Relaxed structures from a DFT study of randomly placed P atoms on W sites in W (Im-3m); 6.0 per 100 lattice sites

They can include metastable forms, forms that only their symmetry keeps from distorting, and reference structures, such as a clean host or a free molecule. Many lattices were held, and may come from another functional. Learned potentials proposed many of the starting structures, and made any amorphous part.

A periodic cell (12 P and 188 W atoms), relaxed in PBEsol with the lattice free:
200
Lattice="-3.1325 -6.2628 -12.5206 3.126 -12.5033 6.2509 -14.071 -1.564 4.6881" pbc="T T T"
W -4.699 -7.831 -10.98
W -6.255 -9.416 -9.409
W -3.131 -9.409 -9.413
W -6.266 -6.276 -9.4
W -3.114 -6.279 -9.403
W -1.578 -14.083 -7.839
W -7.83 -10.951 -7.831
W -4.694 -10.947 -7.817
W -1.567 -10.948 -7.831
W -14.068 -7.83 -7.822
W -10.949 -7.821 -7.832
W -7.825 -7.827 -7.83
W -4.698 -7.819 -7.845
W -1.57 -7.827 -7.828
W -4.7 -4.712 -7.842
W -3.148 -15.662 -6.251
W -6.258 -15.624 -6.308
W -12.538 -12.525 -6.273
W -9.38 -12.522 -6.278
W -6.264 -12.525 -6.282
W -3.129 -12.518 -6.278
W -15.645 -9.402 -6.282
W -12.516 -9.402 -6.269
W -9.383 -9.386 -6.258
W -6.263 -9.383 -6.262
W -6.247 -6.268 -6.257
W -3.125 -6.254 -6.269
W -12.504 -6.25 -6.252
W -3.127 -9.382 -6.247
W -9.392 -6.256 -6.238
P -4.762 -17.141 -4.786
W -7.82 -17.206 -4.714
W -1.551 -17.232 -4.712
W -14.091 -14.075 -4.712
W -10.954 -14.065 -4.713
W -7.827 -14.082 -4.71
W -4.705 -14.063 -4.719
W -1.572 -14.088 -4.722
W -10.948 -10.951 -4.71
W -7.818 -10.954 -4.701
W -4.693 -10.964 -4.704
W -1.567 -10.954 -4.691
W -14.062 -10.948 -4.691
W -14.062 -7.818 -4.698
W -10.952 -7.841 -4.707
W -7.823 -7.811 -4.698
W -4.687 -7.816 -4.691
W -1.551 -7.807 -4.688
W -7.797 -4.686 -4.709
W -4.685 -4.682 -4.701
W -1.56 -4.671 -4.722
W -9.397 -18.767 -3.155
W -6.253 -18.771 -3.154
W -6.256 -15.655 -3.166
W -3.177 -15.689 -3.198
W -12.513 -15.644 -3.146
W -9.395 -15.649 -3.147
W -0.016 -15.638 -3.132
W -12.506 -12.507 -3.123
W -9.387 -12.515 -3.129
W -6.265 -12.506 -3.139
W -3.12 -12.533 -3.124
W -0.03 -12.532 -3.118
W -12.5 -9.375 -3.106
W -9.384 -9.384 -3.126
W -6.259 -9.375 -3.125
W -3.121 -9.382 -3.121
W -15.638 -6.256 -3.134
W -12.484 -6.251 -3.123
W -6.257 -6.252 -3.125
W -9.394 -6.238 -3.141
W -3.121 -6.236 -3.125
W -6.242 -3.12 -3.135
W -3.111 -3.109 -3.132
P -1.751 -14.271 -1.772
W -14.087 -17.208 -1.594
W -10.947 -17.214 -1.565
W -7.815 -17.21 -1.595
W -4.702 -17.221 -1.561
W -14.075 -14.083 -1.577
W -10.949 -14.091 -1.569
W -7.808 -14.093 -1.587
W -4.714 -14.091 -1.579
W -4.689 -10.957 -1.572
W -14.073 -10.946 -1.567
W -10.936 -10.948 -1.556
W -7.827 -10.945 -1.559
W -14.062 -7.808 -1.575
W -7.843 -7.814 -1.558
W -4.68 -7.812 -1.556
W -1.562 -7.797 -1.551
W -14.062 -4.682 -1.578
W -7.821 -4.695 -1.568
W -4.678 -4.687 -1.563
P -1.541 -4.665 -1.62
W -1.559 -1.544 -1.568
W -1.552 -10.916 -1.549
W -10.909 -7.806 -1.546
W -10.925 -4.711 -1.523
W -12.531 -18.762 -0.019
W -12.521 -15.64 -0.002
W -9.378 -15.64 -0.01
W -6.271 -15.646 0
W -3.113 -15.619 -0.038
W -0.028 -15.61 -0.041
W -12.521 -12.518 0.014
W -9.391 -12.519 0.003
W -6.256 -12.508 -0.015
W -3.113 -12.517 -0.022
W -12.503 -9.37 0.013
P -9.371 -9.416 0.003
W -6.27 -9.38 -0.009
W -3.132 -9.382 0.006
W -0.014 -9.354 -0.004
W -12.514 -6.255 0.01
W -6.277 -6.259 -0.011
W -3.125 -6.255 0.013
P -9.324 -6.236 0.016
W -0.026 -6.214 0.013
W -3.079 -3.175 -0.011
W -9.379 -3.106 -0.004
W -6.262 -3.134 -0.006
W -0.044 -3.146 -0.026
P 0.078 -12.457 0.058
W -4.69 -14.074 1.549
W 1.565 -14.041 1.545
W -4.689 -10.951 1.55
W -4.695 -7.821 1.548
W -10.927 -4.701 1.529
W -10.953 -17.195 1.561
P -7.846 -17.171 1.587
W -10.947 -14.079 1.567
W -7.815 -14.077 1.551
W -1.542 -14.047 1.558
W -14.064 -10.94 1.583
W -10.947 -10.949 1.559
W -7.817 -10.947 1.559
W -1.559 -10.923 1.569
W 1.499 -10.929 1.555
W -14.078 -7.792 1.577
W -10.914 -7.81 1.553
W -7.846 -7.822 1.557
W -1.56 -7.825 1.578
W -14.075 -4.696 1.559
W -7.818 -4.71 1.571
W -4.687 -4.696 1.56
W -7.806 -1.57 1.564
W -4.678 -1.589 1.554
P -1.686 -4.786 1.652
W -12.485 -15.608 3.143
W -9.366 -15.647 3.128
W -6.262 -15.643 3.121
W -9.386 -12.5 3.115
W -6.262 -12.509 3.118
W -3.119 -12.502 3.109
W -0.008 -12.505 3.121
W -12.504 -9.358 3.129
W -9.398 -9.39 3.122
W -6.269 -9.378 3.123
W -3.168 -9.37 3.118
P 0.048 -9.35 3.117
W -6.261 -6.273 3.121
W -3.139 -6.286 3.145
W -12.48 -6.241 3.135
W -9.41 -6.239 3.134
W -0.007 -6.208 3.106
W -12.523 -3.146 3.119
W -9.392 -3.132 3.12
W -6.26 -3.135 3.126
W -12.513 -12.516 3.15
W -1.555 -10.917 4.641
W -10.909 -14.053 4.696
W -7.824 -14.069 4.68
W -4.673 -14.059 4.68
W -1.551 -14.075 4.697
W -10.959 -10.955 4.711
W -7.821 -10.952 4.694
W -4.69 -10.953 4.675
W 1.554 -10.932 4.67
W -10.94 -7.83 4.695
W -7.829 -7.812 4.685
P -4.661 -7.8 4.695
W -1.511 -7.831 4.662
W -7.812 -4.701 4.69
P -10.992 -4.623 4.663
W -14.061 -1.565 4.678
W -6.25 -12.521 6.242
W -3.108 -12.49 6.245
W -0.017 -12.477 6.238
W -9.391 -9.383 6.24
W -6.263 -9.374 6.235
W -12.489 -6.217 6.216
W -9.379 -15.644 6.25
P -9.368 -12.521 6.264
W -12.527 -9.371 6.261
W -7.828 -14.066 7.814
W -10.942 -14.045 7.782
W -10.925 -10.953 7.801
W -7.815 -10.938 7.799
W -9.381 -12.509 9.382

A periodic cell (12 P and 188 W atoms), relaxed in PBEsol with the lattice free:
200
Lattice="-0.011 -6.249 -12.5109 -12.5419 -6.2871 3.1358 -6.2406 12.5145 -6.2694" pbc="T T T"
W -7.827 4.701 -17.23
W -12.494 3.143 -15.679
W -9.411 3.105 -15.668
W -6.255 3.122 -15.656
W -6.257 6.253 -15.659
P -12.552 -0.026 -15.581
W -17.251 -1.588 -14.092
W -14.111 -1.576 -14.094
W -10.973 -1.571 -14.083
W -7.824 -1.575 -14.085
W -4.686 -1.556 -14.085
W -17.227 1.538 -14.055
W -14.086 1.533 -14.116
W -10.976 1.545 -14.098
W -7.828 1.555 -14.087
W -4.69 1.558 -14.088
W -10.947 4.685 -14.064
W -7.823 4.692 -14.089
W -4.688 4.699 -14.079
W -15.663 -3.153 -12.532
W -12.523 -3.152 -12.532
W -9.398 -3.156 -12.527
W -6.247 -3.135 -12.537
W -3.105 -3.129 -12.524
W -15.658 -0.026 -12.53
W -12.534 -0.015 -12.51
W -9.399 -0.018 -12.524
W -6.258 -0.003 -12.512
W -3.115 0.007 -12.515
W -15.647 3.112 -12.522
W -12.528 3.112 -12.525
W -9.386 3.116 -12.516
W -6.261 3.126 -12.525
W -9.383 6.261 -12.511
W -6.262 6.272 -12.523
W -7.843 -7.814 -10.989
W -14.084 -4.721 -10.963
W -10.967 -4.726 -10.965
W -7.812 -4.75 -10.993
W -4.721 -4.717 -10.966
W -1.574 -4.708 -10.964
W -10.961 -1.587 -10.951
W -7.823 -1.585 -10.961
W -4.688 -1.576 -10.952
W -17.234 1.543 -10.959
W -7.823 1.56 -10.951
W -10.96 4.683 -10.966
W -4.696 4.706 -10.96
W -7.847 7.83 -10.951
W -14.083 -7.858 -10.947
W -10.956 -7.839 -10.92
W -14.105 -1.583 -10.945
W -14.104 1.556 -10.944
W -10.96 1.556 -10.95
W -4.69 1.58 -10.944
W -14.093 4.683 -10.949
W -7.815 4.696 -10.948
P -4.585 -7.883 -10.796
W -12.511 -9.444 -9.392
W -9.387 -9.417 -9.396
W -12.53 -6.279 -9.379
W -9.391 -6.273 -9.392
W -6.254 -6.295 -9.376
W -3.139 -6.265 -9.379
W -15.664 -3.156 -9.389
W -9.383 -3.159 -9.403
W -12.53 -3.148 -9.383
W -6.265 -3.144 -9.389
W -3.137 -3.139 -9.39
W -15.671 -0.007 -9.384
W -12.533 -0.014 -9.393
W -9.398 -0.006 -9.377
W -6.262 -0.01 -9.383
W -3.129 -0.007 -9.384
W -18.77 3.099 -9.351
W -15.67 3.129 -9.364
W -12.527 3.132 -9.383
W -9.395 3.138 -9.388
W -6.251 3.137 -9.376
W -3.13 3.147 -9.367
W -12.516 6.267 -9.389
W -9.395 6.262 -9.39
W -6.243 6.284 -9.405
W -6.213 9.35 -9.42
P -17.223 1.538 -7.859
P -4.704 4.721 -7.857
W -14.094 -7.86 -7.82
W -10.971 -7.846 -7.82
W -7.84 -7.845 -7.822
W -14.105 -4.715 -7.808
W -10.961 -4.706 -7.818
W -7.828 -4.713 -7.816
W -4.707 -4.704 -7.831
W -1.575 -4.696 -7.82
W -14.108 -1.575 -7.81
W -10.966 -1.573 -7.821
W -7.824 -1.581 -7.824
W -4.699 -1.565 -7.817
W -1.56 -1.566 -7.817
W -4.684 1.545 -7.81
W -14.098 1.555 -7.808
W -10.975 1.564 -7.825
W -7.821 1.578 -7.822
W -14.107 4.695 -7.813
W -10.953 4.695 -7.823
W -7.826 4.708 -7.833
W -17.254 4.758 -7.778
W -10.951 7.845 -7.81
W -7.838 7.849 -7.847
P -12.475 6.276 -6.382
W -3.145 -3.129 -6.274
W -15.676 -0.012 -6.256
W -12.517 0.002 -6.254
W -9.393 -0.003 -6.264
W -15.68 3.136 -6.268
W -6.246 3.139 -6.279
W -3.118 3.134 -6.256
W -9.392 6.261 -6.267
W -6.259 6.252 -6.286
W -6.27 9.385 -6.284
W -6.237 12.502 -6.278
W -12.55 -9.411 -6.247
W -12.534 -6.271 -6.234
W -9.403 -6.273 -6.249
W -6.266 -6.251 -6.235
W -12.524 -3.133 -6.243
W -9.402 -3.134 -6.243
W -6.266 -3.124 -6.235
W -6.263 -0.018 -6.24
W -3.121 -0.009 -6.237
W -12.536 3.132 -6.239
W -9.407 3.129 -6.244
W -15.62 6.28 -6.208
W -9.424 9.381 -6.2
W -10.976 -7.842 -4.663
W -14.103 -4.7 -4.675
W -10.972 -4.708 -4.674
W -7.854 -4.693 -4.676
W -4.698 -4.687 -4.68
W -14.085 -1.572 -4.677
W -10.962 -1.562 -4.69
W -4.687 -1.574 -4.654
W -1.597 -1.588 -4.659
W -7.843 -1.543 -4.672
W -14.104 1.539 -4.694
W -10.936 1.543 -4.69
W -1.549 1.541 -4.662
W -17.223 1.552 -4.691
W -7.813 1.57 -4.691
W -4.7 1.569 -4.724
W -17.278 4.644 -4.732
W -14.107 4.688 -4.694
W -10.976 4.715 -4.708
W -7.796 4.681 -4.709
W -4.672 4.681 -4.688
W -11.011 7.731 -4.707
W -13.987 7.764 -4.703
W -7.824 7.808 -4.713
W -4.689 7.814 -4.729
P -9.274 0.106 -3.224
W -15.708 6.271 -3.18
W -12.554 -6.28 -3.123
W -9.41 -6.262 -3.102
W -12.515 -3.158 -3.09
W -9.42 -3.167 -3.089
W -6.289 -3.125 -3.115
W -15.673 -0.029 -3.139
W -12.523 -0.027 -3.121
W -6.223 0.014 -3.115
W -3.2 0.063 -3.104
W -15.659 3.132 -3.149
W -12.523 3.124 -3.149
W -9.398 3.146 -3.145
W -6.237 3.107 -3.113
W -3.107 3.102 -3.121
W -9.389 6.23 -3.144
W -6.257 6.251 -3.141
P -3.205 -3.11 -3.026
W -14.098 -1.597 -1.567
W -7.871 -1.572 -1.606
W -1.652 -1.612 -1.582
W -14.089 1.519 -1.577
W -7.849 1.519 -1.581
W -1.538 1.488 -1.565
W -10.942 1.555 -1.604
P -4.553 1.762 -1.603
W -10.981 -4.752 -1.541
W -7.822 -4.707 -1.523
P -11.043 -1.779 -1.458
W -4.757 -1.569 -1.542
P -6.452 -0.101 -0.133
P -12.77 -6.51 0.011
W -9.392 -3.153 0.015
W -12.496 -3.146 0.025
W -6.249 -3.096 0.035
W -12.493 -0.059 -0.027
W -9.432 -0.057 -0.027
W -15.648 -0.031 -0.002
W -3.188 0.005 -0.017
P -10.833 -4.543 1.584

A periodic cell (12 P and 188 W atoms), relaxed in PBEsol with the lattice free:
200
Lattice="-0.0161 12.5117 6.2681 -0.0018 6.2505 -12.5255 -15.6501 0.0169 0.0062" pbc="T T T"
W -3.122 6.265 -12.516
W -14.078 7.812 -10.969
W -10.946 7.816 -10.955
W -7.819 7.833 -10.965
W -4.703 7.821 -10.957
W -1.543 7.841 -10.93
P -15.445 9.265 -9.508
W -15.642 6.241 -9.384
W -12.528 6.248 -9.383
W -9.398 6.248 -9.384
W -6.264 6.26 -9.385
W -3.131 6.278 -9.379
W -12.511 9.394 -9.391
W -9.403 9.384 -9.389
W -6.259 9.387 -9.387
W -3.191 9.403 -9.382
W -12.549 12.51 -9.371
W -0.05 12.485 -9.376
P -1.805 10.935 -7.903
W -14.081 4.684 -7.809
W -10.975 4.691 -7.801
W -7.82 4.713 -7.817
W -4.704 4.705 -7.806
W -1.563 4.697 -7.826
W -14.095 7.838 -7.848
W -10.957 7.831 -7.825
W -7.827 7.825 -7.815
W -4.712 7.827 -7.807
W -1.55 7.831 -7.839
W -14.138 10.94 -7.821
W -10.962 10.943 -7.825
W -7.824 10.956 -7.838
W -4.712 10.961 -7.788
W -1.554 14.033 -7.817
W -14.101 14.085 -7.791
W -10.981 14.081 -7.819
W -7.834 14.071 -7.837
W -4.703 14.057 -7.832
W -3.136 3.149 -6.254
W -9.407 6.26 -6.253
W -3.11 6.28 -6.28
W -0.01 6.266 -6.268
W -12.527 9.407 -6.254
W -3.126 9.4 -6.276
W -0.041 9.398 -6.254
W -12.534 12.491 -6.271
W -9.418 12.517 -6.27
W -3.104 12.514 -6.255
W -9.404 15.64 -6.256
W -6.293 15.633 -6.255
W -0.018 18.753 -6.258
W -9.367 3.144 -6.248
W -0.013 3.137 -6.246
W -12.525 6.293 -6.245
P -6.314 6.285 -6.239
W -9.386 9.394 -6.248
W -6.282 9.403 -6.242
P -15.433 12.533 -6.237
W -6.281 12.504 -6.246
P -12.508 15.606 -6.225
W -3.142 15.64 -6.244
W -0.063 15.631 -6.243
W -6.278 18.761 -6.249
W -14.095 4.717 -4.7
W -10.963 4.697 -4.703
W -7.795 4.723 -4.678
W -4.718 4.74 -4.717
W -1.583 4.711 -4.684
W -10.963 7.839 -4.693
W -7.806 7.8 -4.684
W -4.706 7.819 -4.725
W -1.577 7.834 -4.687
W -14.103 7.853 -4.701
W -14.103 10.969 -4.683
W -10.947 10.965 -4.679
W -7.842 10.965 -4.683
W -4.686 10.951 -4.699
W -1.538 10.967 -4.7
W -14.075 14.083 -4.729
W -10.98 14.09 -4.697
W -7.843 14.068 -4.679
W -4.716 14.078 -4.698
W -14.095 17.184 -4.705
W -10.978 17.202 -4.697
W -7.844 17.213 -4.687
W -4.713 17.216 -4.69
W -1.588 17.221 -4.688
P -1.74 14.17 -4.569
W -3.136 3.144 -3.132
W -15.643 3.153 -3.118
W -12.519 3.155 -3.117
W -9.393 3.158 -3.128
W -6.24 3.164 -3.127
W -15.647 6.272 -3.125
W -12.525 6.272 -3.133
W -9.393 6.268 -3.128
W -3.166 6.271 -3.13
W -12.524 9.408 -3.122
W -9.393 9.367 -3.123
W -6.255 9.377 -3.132
W -3.137 9.389 -3.143
W -0.008 9.383 -3.127
W -12.534 12.534 -3.133
W -6.269 12.51 -3.128
W -3.138 12.54 -3.132
W -15.656 12.551 -3.104
P -9.51 12.636 -3.14
W -6.288 15.646 -3.11
W -0.03 15.627 -3.141
W -12.536 15.652 -3.118
W -9.416 15.658 -3.114
W -3.162 15.662 -3.11
W -6.208 6.284 -3.048
W -14.089 1.566 -1.567
W -10.948 1.572 -1.565
W -7.813 1.592 -1.561
W -4.689 1.575 -1.553
W -1.568 1.569 -1.563
P -4.636 4.645 -1.583
W -10.948 4.713 -1.551
W -7.794 4.712 -1.555
W -1.604 4.694 -1.562
W -14.097 7.835 -1.554
W -10.957 7.82 -1.556
W -7.82 7.82 -1.552
W -1.6 7.801 -1.557
P -4.711 7.917 -1.566
W -7.83 10.947 -1.566
W -1.58 10.945 -1.569
W -14.11 10.976 -1.564
W -10.948 10.983 -1.577
W -4.695 10.961 -1.569
W -7.855 14.065 -1.57
W -4.705 14.069 -1.561
W -14.091 4.72 -1.544
W -14.093 14.107 -1.549
W -10.966 14.092 -1.548
W -1.577 14.082 -1.548
W -12.519 3.123 -0.007
W -9.391 3.146 0.004
W -3.144 3.147 0.035
W -0.004 3.127 -0.022
W -6.228 3.162 0.018
W -3.177 6.199 -0.005
W -0.027 6.243 0.009
W -9.381 6.266 0.002
W -6.225 6.256 -0.031
W -12.525 9.415 -0.002
W -9.406 9.39 -0.004
W -6.278 9.398 -0.014
W -3.144 9.375 -0.002
W -0.011 9.367 0.001
W -15.657 12.529 0.016
W -12.529 12.506 0.004
W -9.401 12.517 0.025
W -6.278 12.526 0.004
W -3.141 12.514 0.016
P -12.487 15.583 -0.048
W -6.288 15.632 0.005
P -12.579 6.227 0.065
W -4.703 7.795 1.55
W -14.104 4.685 1.573
W -10.962 4.714 1.559
W -7.812 4.707 1.563
P -4.67 4.686 1.607
W -1.541 4.664 1.566
W -14.105 7.795 1.565
W -10.985 7.815 1.55
W -7.817 7.821 1.561
W -1.592 7.791 1.574
W -14.107 10.948 1.57
W -4.709 10.935 1.563
W -1.576 10.931 1.569
W -10.962 10.955 1.571
W -7.837 10.95 1.575
W -14.09 14.101 1.567
W -10.975 14.1 1.574
W -7.83 14.082 1.584
W -4.71 14.086 1.576
W -1.589 14.076 1.57
W -3.162 6.226 3.112
W -9.415 6.265 3.134
W -6.269 6.255 3.126
W -15.659 9.368 3.141
W -12.546 9.374 3.118
W -9.419 9.382 3.129
W -6.266 9.386 3.135
W -3.133 9.367 3.14
W -15.655 12.517 3.144
W -12.539 12.518 3.136
W -9.415 12.525 3.137
W -6.275 12.52 3.138
W -3.139 12.504 3.14
W -14.107 10.94 4.712
W -10.981 10.939 4.704
W -4.7 10.95 4.711
W -1.583 10.932 4.706
W -7.83 10.953 4.703
W -12.535 12.52 6.265
W -9.409 12.52 6.266
